Relaxed structures: bilayer PdS2

The layers stand free in vacuum.

One layer alone (2 Pd and 4 S atoms), relaxed in r2SCAN+rVV10:
6
Lattice="5.4476 0 0 0 5.5427 0 0 0 19.44" pbc="T T F"
S 3.291 2.156 10.958
S 4.88 4.927 10.958
Pd 2.723 0 11.592
Pd 0.001 2.772 11.592
S 0.566 0.615 12.225
S 2.158 3.386 12.225
